Relaxed structures from a DFT study of Co on Cu's site at the 1/2⟨110⟩ 60° dislocation in Cu (Fm-3m)

They can include metastable forms and reference structures, such as a clean host or a free molecule. Learned potentials proposed many of the starting structures, and made any amorphous part.

The defect in the dipole's cell (CoCu629, net moment 1 μB), relaxed in PBEsol with the first 423 atoms held:
630
Lattice="38.3183 0 -0.6299 1.134 24.7042 0.6525 0 0 7.559" pbc="T T T"
Cu 18.339 0.992 -0.262
Cu 37.302 9.267 -0.253
Cu 19.851 2.97 -0.183
Cu 24.316 2.868 -0.147
Cu 28.772 2.868 -0.083
Cu 25.798 4.902 -0.086
Cu 21.376 4.965 -0.121
Cu 16.905 5.121 -0.135
Cu 22.924 6.986 -0.073
Cu 27.272 6.958 -0.053
Cu 31.613 7.018 -0.056
Cu 18.603 7.118 -0.092
Cu 35.933 7.139 -0.117
Cu 36.321 1.027 0.007
Cu 33.232 2.956 -0.027
Cu 37.722 3.107 0.033
Cu 30.205 4.933 -0.049
Cu 34.618 5.036 -0.019
Cu 20.152 9.137 -0.045
Cu 1.882 7.311 0.271
Cu 36.044 23.65 0.636
Cu 2.519 1.179 0.718
Cu 0.779 5.183 0.729
Cu 39.147 21.733 0.676
Cu 3.948 3.23 0.837
Cu 7.054 1.239 0.867
Cu 38.01 13.446 0.908
Cu 20.588 0.906 1.011
Cu 16.083 1.089 0.986
Cu 11.574 1.232 0.953
Cu 8.514 3.272 1.002
Cu 5.376 5.264 1.049
Cu 36.582 11.314 0.997
Cu 22.087 2.905 1.091
Cu 26.544 2.857 1.143
Cu 17.604 3.058 1.067
Cu 13.071 3.241 1.051
Cu 19.151 5.034 1.129
Cu 14.624 5.216 1.125
Cu 9.965 5.306 1.124
Cu 38.073 7.225 1.056
Cu 35.164 9.186 1.094
Cu 34.068 0.947 1.237
Cu 31.001 2.902 1.207
Cu 23.59 4.921 1.154
Cu 28.002 4.907 1.194
Cu 32.408 4.977 1.225
Cu 20.756 7.04 1.176
Cu 25.098 6.959 1.198
Cu 29.444 6.98 1.209
Cu 33.777 7.071 1.185
Cu 16.478 7.215 1.163
Cu 8.213 7.37 1.197
Cu 12.332 7.409 1.169
Cu 22.288 9.067 1.22
Cu 18.027 9.23 1.212
Cu 13.807 9.441 1.219
Cu 9.595 9.493 1.25
Cu 35.471 3.026 1.258
Cu 36.843 5.107 1.274
Cu 5.38 9.435 1.33
Cu 19.519 11.247 1.256
Cu 6.79 11.538 1.327
Cu 15.279 11.455 1.26
Cu 11.032 11.574 1.276
Cu 16.753 13.47 1.3
Cu 8.23 13.638 1.325
Cu 12.496 13.624 1.302
Cu 9.696 15.72 1.333
Cu 13.987 15.659 1.337
Cu 6.839 17.767 1.347
Cu 3.883 19.775 1.335
Cu 2.234 23.81 1.326
Cu 4.005 7.338 1.35
Cu 2.533 11.462 1.442
Cu 3.964 13.57 1.393
Cu 1.111 15.571 1.445
Cu 5.401 15.675 1.358
Cu 2.503 17.683 1.365
Cu 15.524 17.684 1.382
Cu 11.186 17.778 1.36
Cu 17.148 19.687 1.429
Cu 8.288 19.837 1.367
Cu 12.703 19.811 1.406
Cu 5.296 21.849 1.355
Cu 9.753 21.882 1.421
Cu 6.732 23.905 1.412
Cu 1.119 9.351 1.524
Cu 18.7 21.659 1.49
Cu 14.21 21.822 1.469
Cu 15.713 23.815 1.548
Cu 11.227 23.913 1.505
Cu 0.26 1.11 1.93
Cu 38.3 23.733 1.927
Cu 1.669 3.186 1.986
Cu 38.663 17.619 2.031
Cu 4.785 1.219 2.052
Cu 9.318 1.248 2.18
Cu 13.827 1.177 2.232
Cu 6.231 3.251 2.2
Cu 3.078 5.236 2.17
Cu 38.716 11.397 2.162
Cu 18.339 0.992 2.257
Cu 19.851 2.97 2.336
Cu 15.343 3.156 2.32
Cu 10.794 3.279 2.294
Cu 37.302 9.267 2.267
Cu 24.316 2.868 2.373
Cu 28.772 2.868 2.437
Cu 25.798 4.902 2.434
Cu 21.376 4.965 2.399
Cu 16.905 5.121 2.384
Cu 7.662 5.286 2.365
Cu 12.299 5.29 2.387
Cu 22.924 6.986 2.447
Cu 18.603 7.118 2.427
Cu 35.933 7.139 2.403
Cu 14.389 7.326 2.424
Cu 10.282 7.41 2.438
Cu 36.321 1.027 2.526
Cu 33.232 2.956 2.492
Cu 30.205 4.933 2.47
Cu 34.618 5.036 2.501
Cu 27.272 6.958 2.466
Cu 31.613 7.018 2.463
Cu 6.117 7.343 2.503
Cu 20.152 9.137 2.475
Cu 15.915 9.339 2.473
Cu 7.49 9.461 2.54
Cu 11.7 9.499 2.49
Cu 17.398 11.351 2.517
Cu 13.156 11.537 2.525
Cu 37.722 3.107 2.552
Cu 4.665 11.505 2.634
Cu 8.911 11.566 2.556
Cu 6.098 13.609 2.611
Cu 10.362 13.648 2.569
Cu 14.627 13.561 2.56
Cu 16.121 15.583 2.602
Cu 7.548 15.706 2.6
Cu 11.843 15.705 2.593
Cu 4.669 17.732 2.61
Cu 13.359 17.744 2.632
Cu 9.011 17.784 2.611
Cu 1.675 19.72 2.579
Cu 6.086 19.815 2.609
Cu 10.493 19.836 2.647
Cu 3.066 21.799 2.589
Cu 7.524 21.876 2.647
Cu 4.482 23.87 2.623
Cu 3.256 9.406 2.669
Cu 1.828 13.517 2.715
Cu 3.254 15.63 2.651
Cu 17.672 17.601 2.65
Cu 14.919 19.76 2.68
Cu 16.449 21.751 2.742
Cu 11.98 21.866 2.709
Cu 8.982 23.918 2.724
Cu 1.882 7.311 2.79
Cu 17.964 23.725 2.821
Cu 13.468 23.881 2.791
Cu 2.519 1.179 3.238
Cu 0.779 5.183 3.249
Cu 39.147 21.733 3.195
Cu 36.044 23.65 3.156
Cu 7.054 1.239 3.387
Cu 3.948 3.23 3.357
Cu 38.01 13.446 3.427
Cu 20.588 0.906 3.531
Cu 16.083 1.089 3.505
Cu 11.574 1.232 3.472
Cu 8.514 3.272 3.521
Cu 36.582 11.314 3.517
Cu 22.087 2.905 3.61
Cu 17.604 3.058 3.587
Cu 13.071 3.241 3.571
Cu 19.151 5.034 3.649
Cu 14.624 5.216 3.644
Cu 5.376 5.264 3.569
Cu 9.965 5.306 3.644
Cu 38.073 7.225 3.576
Cu 35.164 9.186 3.614
Cu 26.544 2.857 3.662
Cu 31.001 2.902 3.727
Cu 23.59 4.921 3.674
Cu 28.002 4.907 3.713
Cu 32.408 4.977 3.744
Cu 20.756 7.04 3.696
Cu 25.098 6.959 3.718
Cu 29.444 6.98 3.729
Cu 33.777 7.071 3.705
Cu 16.478 7.215 3.683
Cu 8.213 7.37 3.717
Cu 12.332 7.409 3.689
Cu 22.288 9.067 3.739
Cu 18.027 9.23 3.732
Cu 13.807 9.441 3.739
Cu 34.068 0.947 3.757
Cu 35.471 3.026 3.777
Cu 36.843 5.107 3.793
Cu 5.38 9.435 3.849
Cu 9.595 9.493 3.769
Cu 19.519 11.247 3.776
Cu 6.79 11.538 3.847
Cu 15.279 11.455 3.779
Cu 11.032 11.574 3.796
Cu 16.753 13.47 3.819
Cu 8.23 13.638 3.844
Cu 12.496 13.624 3.822
Cu 2.234 23.81 3.846
Cu 4.005 7.338 3.87
Cu 3.964 13.57 3.913
Cu 5.401 15.675 3.878
Cu 9.696 15.72 3.853
Cu 13.987 15.659 3.857
Cu 2.503 17.683 3.885
Cu 15.524 17.684 3.902
Cu 6.839 17.767 3.866
Cu 11.186 17.778 3.88
Cu 17.148 19.687 3.948
Cu 3.883 19.775 3.854
Cu 8.288 19.837 3.887
Cu 12.703 19.811 3.925
Cu 5.296 21.849 3.875
Cu 9.753 21.882 3.941
Cu 6.732 23.905 3.932
Cu 1.119 9.351 4.043
Cu 2.533 11.462 3.961
Cu 1.111 15.571 3.965
Cu 18.7 21.659 4.01
Cu 14.21 21.822 3.989
Cu 11.227 23.913 4.024
Cu 15.713 23.815 4.068
Cu 0.26 1.11 4.449
Cu 38.3 23.733 4.447
Cu 1.669 3.186 4.505
Cu 38.663 17.619 4.55
Cu 4.785 1.219 4.571
Cu 9.318 1.248 4.7
Cu 6.231 3.251 4.719
Cu 3.078 5.236 4.69
Cu 38.716 11.397 4.681
Cu 18.339 0.992 4.777
Cu 13.827 1.177 4.751
Cu 15.343 3.156 4.84
Cu 10.794 3.279 4.814
Cu 37.302 9.267 4.786
Cu 24.316 2.868 4.892
Cu 19.851 2.97 4.856
Cu 21.376 4.965 4.919
Cu 16.905 5.121 4.904
Cu 7.662 5.286 4.885
Cu 12.299 5.29 4.907
Cu 18.603 7.118 4.947
Cu 35.933 7.139 4.922
Cu 14.389 7.326 4.943
Cu 36.321 1.027 5.046
Cu 28.772 2.868 4.956
Cu 33.232 2.956 5.012
Cu 25.798 4.902 4.953
Cu 30.205 4.933 4.99
Cu 34.618 5.036 5.02
Cu 22.924 6.986 4.966
Cu 27.272 6.958 4.986
Cu 31.613 7.018 4.983
Cu 6.117 7.343 5.022
Cu 10.282 7.41 4.958
Cu 20.152 9.137 4.994
Cu 15.915 9.339 4.992
Cu 11.7 9.499 5.01
Cu 17.398 11.351 5.037
Cu 13.156 11.537 5.045
Cu 37.722 3.107 5.072
Cu 7.49 9.461 5.06
Cu 8.911 11.566 5.076
Cu 6.098 13.609 5.131
Cu 10.362 13.648 5.089
Cu 14.627 13.561 5.08
Cu 16.121 15.583 5.122
Cu 7.548 15.706 5.12
Cu 11.843 15.705 5.113
Cu 4.669 17.732 5.129
Cu 9.011 17.784 5.13
Cu 1.675 19.72 5.099
Cu 6.086 19.815 5.129
Cu 3.066 21.799 5.109
Cu 4.482 23.87 5.142
Cu 3.256 9.406 5.188
Cu 4.665 11.505 5.153
Cu 1.828 13.517 5.234
Cu 3.254 15.63 5.17
Cu 17.672 17.601 5.17
Cu 13.359 17.744 5.151
Cu 10.493 19.836 5.167
Cu 14.919 19.76 5.199
Cu 7.524 21.876 5.167
Cu 11.98 21.866 5.229
Cu 8.982 23.918 5.244
Cu 1.882 7.311 5.31
Cu 16.449 21.751 5.262
Cu 17.964 23.725 5.341
Cu 13.468 23.881 5.311
Cu 39.147 21.733 5.715
Cu 36.044 23.65 5.675
Cu 2.519 1.179 5.758
Cu 0.779 5.183 5.768
Cu 7.054 1.239 5.907
Cu 3.948 3.23 5.877
Cu 38.01 13.446 5.947
Cu 16.083 1.089 6.025
Cu 11.574 1.232 5.992
Cu 8.514 3.272 6.041
Cu 36.582 11.314 6.036
Cu 20.588 0.906 6.05
Cu 22.087 2.905 6.13
Cu 17.604 3.058 6.107
Cu 13.071 3.241 6.09
Cu 5.376 5.264 6.088
Cu 38.073 7.225 6.096
Cu 35.164 9.186 6.133
Cu 26.544 2.857 6.182
Cu 31.001 2.902 6.247
Cu 23.59 4.921 6.194
Cu 28.002 4.907 6.233
Cu 19.151 5.034 6.168
Cu 14.624 5.216 6.164
Cu 9.965 5.306 6.164
Cu 20.756 7.04 6.215
Cu 25.098 6.959 6.237
Cu 29.444 6.98 6.249
Cu 33.777 7.071 6.224
Cu 16.478 7.215 6.202
Cu 8.213 7.37 6.236
Cu 12.332 7.409 6.209
Cu 34.068 0.947 6.277
Cu 35.471 3.026 6.297
Cu 32.408 4.977 6.264
Cu 36.843 5.107 6.313
Cu 22.288 9.067 6.259
Cu 18.027 9.23 6.251
Cu 13.807 9.441 6.258
Cu 9.595 9.493 6.289
Cu 19.519 11.247 6.296
Cu 15.279 11.455 6.299
Cu 11.032 11.574 6.316
Cu 16.753 13.47 6.339
Cu 12.496 13.624 6.342
Cu 4.005 7.338 6.389
Cu 5.38 9.435 6.369
Cu 6.79 11.538 6.367
Cu 3.964 13.57 6.433
Cu 8.23 13.638 6.364
Cu 5.401 15.675 6.397
Cu 9.696 15.72 6.373
Cu 13.987 15.659 6.377
Cu 2.503 17.683 6.404
Cu 15.524 17.684 6.422
Cu 6.839 17.767 6.386
Cu 11.186 17.778 6.4
Cu 3.883 19.775 6.374
Cu 8.288 19.837 6.406
Cu 12.703 19.811 6.445
Cu 5.296 21.849 6.395
Cu 2.234 23.81 6.365
Cu 2.533 11.462 6.481
Cu 1.111 15.571 6.484
Cu 17.148 19.687 6.468
Cu 18.7 21.659 6.53
Cu 14.21 21.822 6.509
Cu 9.753 21.882 6.461
Cu 6.732 23.905 6.452
Cu 11.227 23.913 6.544
Cu 1.119 9.351 6.563
Cu 15.713 23.815 6.588
Cu 0.26 1.11 6.969
Cu 1.669 3.186 7.025
Cu 38.3 23.733 6.966
Cu 4.785 1.219 7.091
Cu 38.663 17.619 7.07
Cu 9.318 1.248 7.22
Cu 6.231 3.251 7.239
Cu 3.078 5.236 7.209
Cu 38.716 11.397 7.201
Cu 13.827 1.177 7.271
Cu 10.794 3.279 7.334
Cu 15.343 3.156 7.359
Cu 7.662 5.286 7.405
Cu 12.299 5.29 7.426
Cu 6.117 7.343 7.542
Cu 14.389 7.326 7.463
Cu 10.282 7.41 7.478
Cu 15.915 9.339 7.512
Cu 11.7 9.499 7.53
Cu 7.49 9.461 7.58
Cu 17.398 11.351 7.556
Cu 13.156 11.537 7.565
Cu 8.911 11.566 7.595
Cu 10.362 13.648 7.61
Cu 14.627 13.561 7.599
Cu 16.121 15.583 7.641
Cu 7.548 15.706 7.64
Cu 11.843 15.705 7.633
Cu 4.669 17.732 7.649
Cu 1.675 19.72 7.619
Cu 6.086 19.815 7.648
Cu 3.066 21.799 7.628
Cu 3.256 9.406 7.708
Cu 4.665 11.505 7.673
Cu 6.098 13.609 7.651
Cu 3.254 15.63 7.69
Cu 17.672 17.601 7.689
Cu 13.359 17.744 7.671
Cu 9.011 17.784 7.651
Cu 10.493 19.836 7.686
Cu 14.919 19.76 7.72
Cu 7.524 21.876 7.688
Cu 11.98 21.866 7.75
Cu 4.482 23.87 7.662
Cu 1.828 13.517 7.754
Cu 16.449 21.751 7.781
Cu 8.982 23.918 7.763
Cu 13.468 23.881 7.83
Cu 17.964 23.725 7.86
Cu 22.832 0.848 -0.23
Cu 27.32 0.823 -0.156
Cu 34.447 11.239 -0.177
Cu 31.819 0.882 -0.056
Cu 33.022 9.123 -0.105
Cu 30.175 11.141 -0.063
Cu 31.606 13.246 -0.09
Cu 24.434 9.029 -0.037
Cu 28.729 9.041 -0.047
Cu 25.912 11.092 -0.016
Cu 21.646 11.161 -0.004
Cu 23.117 13.191 0.029
Cu 27.36 13.182 -0.005
Cu 28.774 15.295 0.003
Cu 30.143 17.4 0.033
Cu 24.57 15.238 0.061
Cu 20.355 15.376 0.083
Cu 25.983 17.338 0.105
Cu 21.874 17.39 0.132
Cu 24.026 19.44 0.166
Cu 28.643 19.448 0.187
Cu 25.515 21.457 0.264
Cu 22.477 23.545 0.327
Cu 33.237 19.514 0.439
Cu 30.075 21.491 0.379
Cu 26.988 23.49 0.386
Cu 31.522 23.528 0.526
Cu 34.637 21.571 0.591
Cu 37.773 19.651 0.664
Cu 36.518 17.538 0.843
Cu 35.155 15.408 1.004
Cu 25.074 0.822 1.059
Cu 33.741 13.292 1.096
Cu 29.57 0.841 1.157
Cu 26.582 9.022 1.222
Cu 30.876 9.075 1.192
Cu 28.043 11.11 1.227
Cu 32.31 11.183 1.15
Cu 29.48 13.213 1.221
Cu 30.887 15.313 1.212
Cu 32.262 17.403 1.168
Cu 23.779 11.107 1.252
Cu 25.241 13.166 1.275
Cu 20.993 13.263 1.295
Cu 22.463 15.28 1.335
Cu 26.673 15.257 1.301
Cu 18.243 15.486 1.345
Cu 28.053 17.377 1.34
Cu 23.929 17.323 1.384
Cu 19.791 17.499 1.393
Cu 26.351 19.434 1.432
Cu 21.692 19.503 1.431
Cu 30.933 19.48 1.531
Cu 23.237 21.483 1.506
Cu 27.797 21.469 1.565
Cu 24.73 23.499 1.609
Cu 20.221 23.628 1.573
Cu 29.252 23.504 1.706
Cu 32.36 21.515 1.751
Cu 35.527 19.575 1.857
Cu 36.899 21.653 1.904
Cu 33.785 23.576 1.852
Cu 37.29 15.494 2.156
Cu 34.39 17.446 2.241
Cu 22.832 0.848 2.289
Cu 34.447 11.238 2.343
Cu 35.876 13.363 2.262
Cu 27.32 0.822 2.364
Cu 33.022 9.124 2.414
Cu 31.606 13.246 2.429
Cu 33.016 15.345 2.383
Cu 31.819 0.882 2.463
Cu 24.434 9.029 2.483
Cu 28.73 9.041 2.472
Cu 25.912 11.093 2.504
Cu 30.176 11.14 2.457
Cu 21.646 11.161 2.515
Cu 23.116 13.189 2.549
Cu 27.36 13.184 2.515
Cu 28.775 15.291 2.528
Cu 18.873 13.364 2.559
Cu 24.57 15.237 2.581
Cu 20.355 15.376 2.602
Cu 25.983 17.336 2.632
Cu 30.146 17.4 2.557
Cu 21.87 17.39 2.65
Cu 24.026 19.439 2.686
Cu 28.647 19.455 2.716
Cu 19.4 19.596 2.692
Cu 25.518 21.456 2.786
Cu 20.964 21.561 2.757
Cu 22.476 23.546 2.847
Cu 30.076 21.49 2.898
Cu 26.987 23.492 2.905
Cu 33.239 19.513 2.959
Cu 31.521 23.526 3.045
Cu 34.637 21.571 3.111
Cu 37.773 19.651 3.183
Cu 36.519 17.538 3.364
Cu 35.153 15.408 3.523
Cu 25.074 0.822 3.58
Cu 33.741 13.293 3.615
Cu 29.57 0.841 3.677
Cu 26.582 9.022 3.741
Cu 30.877 9.075 3.712
Cu 28.043 11.11 3.746
Cu 32.31 11.183 3.67
Cu 29.479 13.214 3.741
Cu 30.887 15.313 3.734
Cu 32.26 17.403 3.687
Cu 23.779 11.107 3.772
Cu 25.241 13.166 3.796
Cu 20.993 13.263 3.816
Cu 26.673 15.256 3.822
Cu 22.463 15.28 3.855
Cu 18.244 15.486 3.864
Cu 23.928 17.322 3.902
Cu 28.05 17.38 3.883
Cu 19.791 17.499 3.914
Cu 21.692 19.503 3.949
Cu 26.35 19.434 3.95
Cu 23.238 21.483 4.026
Cu 30.932 19.479 4.052
Cu 27.797 21.47 4.084
Cu 24.73 23.499 4.128
Cu 20.22 23.628 4.093
Cu 29.252 23.503 4.226
Cu 32.36 21.514 4.271
Cu 35.528 19.575 4.377
Cu 36.899 21.653 4.424
Cu 33.785 23.575 4.372
Cu 37.29 15.494 4.675
Cu 22.832 0.848 4.809
Cu 35.876 13.363 4.781
Cu 34.386 17.447 4.76
Cu 27.319 0.822 4.883
Cu 33.022 9.123 4.934
Cu 34.447 11.239 4.863
Cu 31.606 13.246 4.95
Cu 33.017 15.345 4.903
Cu 31.82 0.883 4.983
Cu 24.434 9.029 5.002
Cu 28.73 9.041 4.992
Cu 25.912 11.092 5.023
Cu 30.175 11.141 4.976
Cu 21.646 11.161 5.035
Cu 27.36 13.182 5.034
Cu 23.117 13.19 5.068
Cu 18.873 13.364 5.079
Cu 24.57 15.238 5.102
Cu 28.773 15.296 5.054
Cu 20.355 15.376 5.122
Cu 30.141 17.402 5.081
Cu 25.981 17.339 5.16
Cu 21.874 17.39 5.169
Cu 24.026 19.439 5.207
Cu 28.643 19.448 5.241
Cu 19.401 19.597 5.211
Cu 25.515 21.455 5.307
Cu 20.964 21.561 5.276
Cu 30.077 21.492 5.416
Cu 22.477 23.545 5.367
Cu 26.987 23.49 5.425
Cu 33.238 19.514 5.478
Cu 34.637 21.571 5.63
Cu 31.523 23.528 5.565
Cu 37.773 19.651 5.704
Cu 36.517 17.538 5.882
Cu 35.155 15.408 6.043
Cu 25.074 0.822 6.099
Cu 33.741 13.293 6.135
Cu 29.57 0.841 6.197
Cu 30.876 9.076 6.231
Cu 32.311 11.182 6.19
Cu 32.259 17.403 6.207
Cu 26.582 9.022 6.261
Cu 23.778 11.107 6.292
Cu 28.043 11.109 6.266
Cu 25.242 13.166 6.315
Cu 29.48 13.212 6.26
Cu 20.993 13.263 6.335
Cu 26.677 15.262 6.34
Cu 30.889 15.314 6.252
Cu 22.461 15.28 6.374
Cu 18.243 15.486 6.384
Cu 23.925 17.323 6.423
Co 28.052 17.369 6.39
Cu 19.793 17.499 6.433
Cu 26.373 19.429 6.47
Cu 21.693 19.502 6.469
Cu 23.238 21.483 6.546
Cu 30.935 19.48 6.572
Cu 27.798 21.47 6.604
Cu 24.73 23.5 6.648
Cu 20.22 23.629 6.612
Cu 29.253 23.504 6.746
Cu 32.359 21.515 6.79
Cu 35.527 19.575 6.897
Cu 36.899 21.653 6.943
Cu 33.785 23.575 6.892
Cu 37.291 15.494 7.195
Cu 35.876 13.363 7.301
Cu 34.386 17.447 7.279
Cu 33.017 15.345 7.423
Cu 18.873 13.365 7.598
Cu 19.401 19.597 7.731
Cu 20.964 21.561 7.796
